Relaxed structures from a DFT study of atomic H adsorbed on Al/Sc-terminated Al3Sc(111) precovered with 10.3 H per nm²

They can include metastable forms and reference structures, such as a clean host or a free molecule. Learned potentials proposed many of the starting structures, and made any amorphous part.

A slab (Al48H13Sc16), relaxed in rev-vdW-DF2 with the first 32 atoms held:
77
Lattice="11.5808 0 0 -5.7904 10.0292 0 0 0 22.5" pbc="T T F"
Sc 0 0 6
Al 2.895 0 6
Sc 5.79 0 6
Al 8.686 0 6
Al -1.448 2.507 6
Al 1.448 2.507 6
Al 4.343 2.507 6
Al 7.238 2.507 6
Sc -2.895 5.015 6
Al 0 5.015 6
Sc 2.895 5.015 6
Al 5.79 5.015 6
Al -4.343 7.522 6
Al -1.448 7.522 6
Al 1.448 7.522 6
Al 4.343 7.522 6
Al 1.448 0.836 8.364
Al 4.343 0.836 8.364
Al 7.238 0.836 8.364
Al 10.133 0.836 8.364
Sc 0 3.343 8.364
Al 2.895 3.343 8.364
Sc 5.79 3.343 8.364
Al 8.686 3.343 8.364
Al -1.448 5.85 8.364
Al 1.448 5.85 8.364
Al 4.343 5.85 8.364
Al 7.238 5.85 8.364
Sc -2.895 8.358 8.364
Al 0 8.358 8.364
Sc 2.895 8.358 8.364
Al 5.79 8.358 8.364
Sc 2.911 1.69 10.692
Al 5.786 1.654 10.728
Sc 8.669 1.69 10.692
Al -1.458 4.184 10.741
Al 1.454 4.184 10.739
Al 7.251 4.2 10.742
Al -2.89 6.66 10.725
Sc -0.002 6.681 10.74
Al 2.885 6.661 10.73
Al -1.424 9.202 10.708
Al 1.419 9.2 10.716
Al -0.002 1.613 10.78
Al 4.332 4.198 10.756
Sc 5.785 6.705 10.799
Al -4.343 9.193 10.794
Al 4.337 9.196 10.792
Al 2.927 0.03 13.012
Al 8.626 0.038 13.013
Al 1.424 2.471 13.064
Al 4.358 2.509 13.086
Al 7.205 2.514 13.082
Al 10.145 2.484 13.072
Al -0.01 4.937 13.128
Sc 8.697 4.99 13.148
Al -1.501 7.537 13.11
Al 1.485 7.539 13.113
Al 4.245 7.456 13.144
Sc -0.013 10.019 13.127
Al 5.783 4.949 13.174
Sc 2.864 4.989 13.15
Al -4.256 7.468 13.154
Sc 5.777 9.859 13.298
H 1.562 0.94 14.116
H 7.323 0.944 14.134
H 9.983 0.933 14.109
H 4.246 0.956 14.135
H 2.908 3.166 14.126
H 8.677 3.166 14.13
H 1.258 5.829 14.146
H -1.288 5.853 14.142
H -0.007 8.201 14.149
H 4.465 5.744 14.2
H 7.104 5.775 14.186
H -4.7 8.543 14.385
H 4.641 8.562 14.367

A slab (Al48H13Sc16), relaxed in rev-vdW-DF2 with the first 32 atoms held:
77
Lattice="11.5808 0 0 -5.7904 10.0292 0 0 0 22.5" pbc="T T F"
Sc 0 0 6
Al 2.895 0 6
Sc 5.79 0 6
Al 8.686 0 6
Al -1.448 2.507 6
Al 1.448 2.507 6
Al 4.343 2.507 6
Al 7.238 2.507 6
Sc -2.895 5.015 6
Al 0 5.015 6
Sc 2.895 5.015 6
Al 5.79 5.015 6
Al -4.343 7.522 6
Al -1.448 7.522 6
Al 1.448 7.522 6
Al 4.343 7.522 6
Al 1.448 0.836 8.364
Al 4.343 0.836 8.364
Al 7.238 0.836 8.364
Al 10.133 0.836 8.364
Sc 0 3.343 8.364
Al 2.895 3.343 8.364
Sc 5.79 3.343 8.364
Al 8.686 3.343 8.364
Al -1.448 5.85 8.364
Al 1.448 5.85 8.364
Al 4.343 5.85 8.364
Al 7.238 5.85 8.364
Sc -2.895 8.358 8.364
Al 0 8.358 8.364
Sc 2.895 8.358 8.364
Al 5.79 8.358 8.364
Sc 2.91 1.69 10.692
Al 5.786 1.654 10.728
Sc 8.669 1.69 10.692
Al -1.458 4.184 10.741
Al 1.454 4.184 10.739
Al 7.251 4.201 10.742
Al -2.89 6.66 10.725
Sc -0.002 6.682 10.74
Al 2.885 6.662 10.73
Al -1.424 9.202 10.708
Al 1.419 9.2 10.716
Al -0.002 1.613 10.78
Al 4.332 4.198 10.756
Sc 5.785 6.705 10.799
Al -4.343 9.193 10.794
Al 4.337 9.197 10.792
Al 2.927 0.03 13.011
Al 8.626 0.038 13.013
Al 1.424 2.471 13.065
Al 4.358 2.509 13.086
Al 7.205 2.514 13.082
Al 10.145 2.484 13.072
Al -0.01 4.937 13.128
Sc 8.697 4.99 13.148
Al -1.502 7.537 13.111
Al 1.485 7.539 13.113
Al 4.245 7.456 13.144
Sc -0.013 10.019 13.127
Al 5.783 4.949 13.174
Sc 2.864 4.989 13.15
Al -4.256 7.468 13.154
Sc 5.777 9.859 13.298
H 1.562 0.94 14.117
H 7.323 0.944 14.134
H 9.983 0.933 14.109
H 4.246 0.955 14.135
H 2.908 3.166 14.127
H 8.676 3.167 14.13
H 1.258 5.829 14.146
H -1.288 5.852 14.142
H -0.007 8.201 14.149
H 4.465 5.744 14.2
H 7.104 5.775 14.186
H -4.7 8.543 14.385
H 4.641 8.563 14.367

A slab (Al48H13Sc16), relaxed in rev-vdW-DF2 with the first 32 atoms held:
77
Lattice="11.5808 0 0 -5.7904 10.0292 0 0 0 22.5" pbc="T T F"
Sc 0 0 6
Al 2.895 0 6
Sc 5.79 0 6
Al 8.686 0 6
Al -1.448 2.507 6
Al 1.448 2.507 6
Al 4.343 2.507 6
Al 7.238 2.507 6
Sc -2.895 5.015 6
Al 0 5.015 6
Sc 2.895 5.015 6
Al 5.79 5.015 6
Al -4.343 7.522 6
Al -1.448 7.522 6
Al 1.448 7.522 6
Al 4.343 7.522 6
Al 1.448 0.836 8.364
Al 4.343 0.836 8.364
Al 7.238 0.836 8.364
Al 10.133 0.836 8.364
Sc 0 3.343 8.364
Al 2.895 3.343 8.364
Sc 5.79 3.343 8.364
Al 8.686 3.343 8.364
Al -1.448 5.85 8.364
Al 1.448 5.85 8.364
Al 4.343 5.85 8.364
Al 7.238 5.85 8.364
Sc -2.895 8.358 8.364
Al 0 8.358 8.364
Sc 2.895 8.358 8.364
Al 5.79 8.358 8.364
Al 5.764 1.65 10.732
Sc 8.648 1.693 10.667
Al -1.468 4.2 10.726
Al 1.463 4.189 10.744
Al 7.244 4.213 10.732
Al -2.885 6.675 10.708
Sc 0.008 6.682 10.743
Al 2.894 6.668 10.744
Al -4.337 9.19 10.745
Al -1.433 9.191 10.708
Al 1.419 9.201 10.726
Al -0.017 1.657 10.783
Sc 2.875 1.669 10.775
Al 4.326 4.188 10.769
Sc 5.783 6.705 10.774
Al 4.348 9.216 10.783
Al 8.647 0.044 13.002
Al 10.076 2.519 13.003
Al 7.212 2.522 13.059
Al 0.002 4.943 13.129
Sc -2.892 5.024 13.141
Al -4.287 7.472 13.064
Al -1.478 7.54 13.094
Al 1.511 7.557 13.128
Al -2.824 10.006 13.064
Sc -0.006 10.022 13.141
Al 1.423 2.533 13.169
Al 4.389 2.527 13.161
Sc 2.887 5.02 13.164
Al 5.797 4.965 13.161
Al 4.308 7.531 13.168
Sc -5.759 10.012 13.243
H 7.36 0.931 14.115
H 9.953 0.94 14.053
H 8.665 3.19 14.115
H 1.308 5.932 14.134
H -4.15 9.083 14.058
H 4.33 0.998 14.199
H 2.99 3.227 14.175
H 4.492 5.826 14.175
H 7.092 5.781 14.199
H -1.28 5.858 14.151
H 0.078 8.209 14.151
H 0.907 1.461 14.405
H 4.98 8.514 14.404

A slab (Al48H13Sc16), relaxed in rev-vdW-DF2 with the first 32 atoms held:
77
Lattice="11.5808 0 0 -5.7904 10.0292 0 0 0 22.5" pbc="T T F"
Sc 0 0 6
Al 2.895 0 6
Sc 5.79 0 6
Al 8.686 0 6
Al -1.448 2.507 6
Al 1.448 2.507 6
Al 4.343 2.507 6
Al 7.238 2.507 6
Sc -2.895 5.015 6
Al 0 5.015 6
Sc 2.895 5.015 6
Al 5.79 5.015 6
Al -4.343 7.522 6
Al -1.448 7.522 6
Al 1.448 7.522 6
Al 4.343 7.522 6
Al 1.448 0.836 8.364
Al 4.343 0.836 8.364
Al 7.238 0.836 8.364
Al 10.133 0.836 8.364
Sc 0 3.343 8.364
Al 2.895 3.343 8.364
Sc 5.79 3.343 8.364
Al 8.686 3.343 8.364
Al -1.448 5.85 8.364
Al 1.448 5.85 8.364
Al 4.343 5.85 8.364
Al 7.238 5.85 8.364
Sc -2.895 8.358 8.364
Al 0 8.358 8.364
Sc 2.895 8.358 8.364
Al 5.79 8.358 8.364
Al -0.003 1.658 10.74
Sc 2.891 1.673 10.739
Al 5.787 1.659 10.746
Sc 8.687 1.674 10.736
Al -1.459 4.186 10.74
Al 1.458 4.188 10.738
Al 7.25 4.191 10.749
Sc 0.002 6.684 10.736
Sc 5.789 6.687 10.729
Al -1.438 9.202 10.744
Al 4.332 4.187 10.757
Al -2.898 6.671 10.752
Al 2.896 6.669 10.751
Al -4.356 9.199 10.755
Al 1.44 9.199 10.753
Al 4.358 9.201 10.752
H 5.781 6.691 12.605
Sc 5.784 0.001 13.148
Al -1.418 2.529 13.131
Al 1.413 2.526 13.134
Al 4.355 2.501 13.119
Al 7.217 2.505 13.118
Al -0.005 4.974 13.127
Al -1.455 7.537 13.117
Al 1.452 7.539 13.122
Al -2.887 10.015 13.118
Al 2.88 10.016 13.116
Sc -0.006 0.028 13.155
Al 5.786 4.875 13.152
Sc -2.881 5.004 13.151
Sc 2.867 5.003 13.155
Al -4.227 7.594 13.155
Al 4.219 7.592 13.157
H 4.469 5.903 14.105
H 7.115 5.928 14.096
H 5.785 8.218 14.106
H 1.568 0.923 14.17
H 4.215 0.9 14.176
H 7.362 0.897 14.169
H 10 0.926 14.162
H 2.88 3.192 14.171
H 8.705 3.192 14.17
H -1.31 5.906 14.167
H 1.297 5.907 14.163
H 0.008 8.214 14.173

A slab (Al48H13Sc16), relaxed in rev-vdW-DF2 with the first 32 atoms held:
77
Lattice="11.5808 0 0 -5.7904 10.0292 0 0 0 22.5" pbc="T T F"
Sc 0 0 6
Al 2.895 0 6
Sc 5.79 0 6
Al 8.686 0 6
Al -1.448 2.507 6
Al 1.448 2.507 6
Al 4.343 2.507 6
Al 7.238 2.507 6
Sc -2.895 5.015 6
Al 0 5.015 6
Sc 2.895 5.015 6
Al 5.79 5.015 6
Al -4.343 7.522 6
Al -1.448 7.522 6
Al 1.448 7.522 6
Al 4.343 7.522 6
Al 1.448 0.836 8.364
Al 4.343 0.836 8.364
Al 7.238 0.836 8.364
Al 10.133 0.836 8.364
Sc 0 3.343 8.364
Al 2.895 3.343 8.364
Sc 5.79 3.343 8.364
Al 8.686 3.343 8.364
Al -1.448 5.85 8.364
Al 1.448 5.85 8.364
Al 4.343 5.85 8.364
Al 7.238 5.85 8.364
Sc -2.895 8.358 8.364
Al 0 8.358 8.364
Sc 2.895 8.358 8.364
Al 5.79 8.358 8.364
Al 1.487 4.176 10.719
Al 4.345 4.192 10.722
Al 7.245 4.204 10.7
Al -2.899 6.66 10.734
Sc 0.012 6.654 10.65
Al 2.91 6.66 10.713
Sc 5.791 6.697 10.745
Al -4.363 9.204 10.739
Al 4.354 9.209 10.746
Al -0.004 1.646 10.753
Sc 2.898 1.657 10.772
Al 5.785 1.686 10.752
Sc 8.668 1.672 10.796
Al -1.464 4.165 10.767
Al -1.432 9.194 10.778
Al 1.428 9.2 10.782
Al 4.295 2.588 13.048
Al 7.193 2.596 13.043
Al 0.022 5.03 13.013
Al -1.425 7.476 12.979
Al 1.426 7.488 12.995
Sc 2.901 5.031 13.132
Al 5.788 4.979 13.105
Al -4.288 7.567 13.132
Al 4.275 7.568 13.125
Sc 5.76 0.044 13.235
Sc 11.566 0 13.161
Al -1.419 2.534 13.203
Al 1.368 2.557 13.156
Sc 8.679 5.005 13.17
Al -2.927 9.984 13.171
Al 2.882 9.991 13.197
H 5.721 1.899 14.045
H -0.017 8.165 14.048
H -1.278 5.917 14.078
H 1.304 5.93 14.101
H 4.441 5.981 14.147
H 5.745 8.209 14.137
H 10.035 0.915 14.176
H 1.507 0.966 14.159
H 2.778 3.259 14.183
H 7.211 6.078 14.183
H 4.046 0.098 14.401
H 7.471 0.091 14.41
H 9.366 3.492 14.39
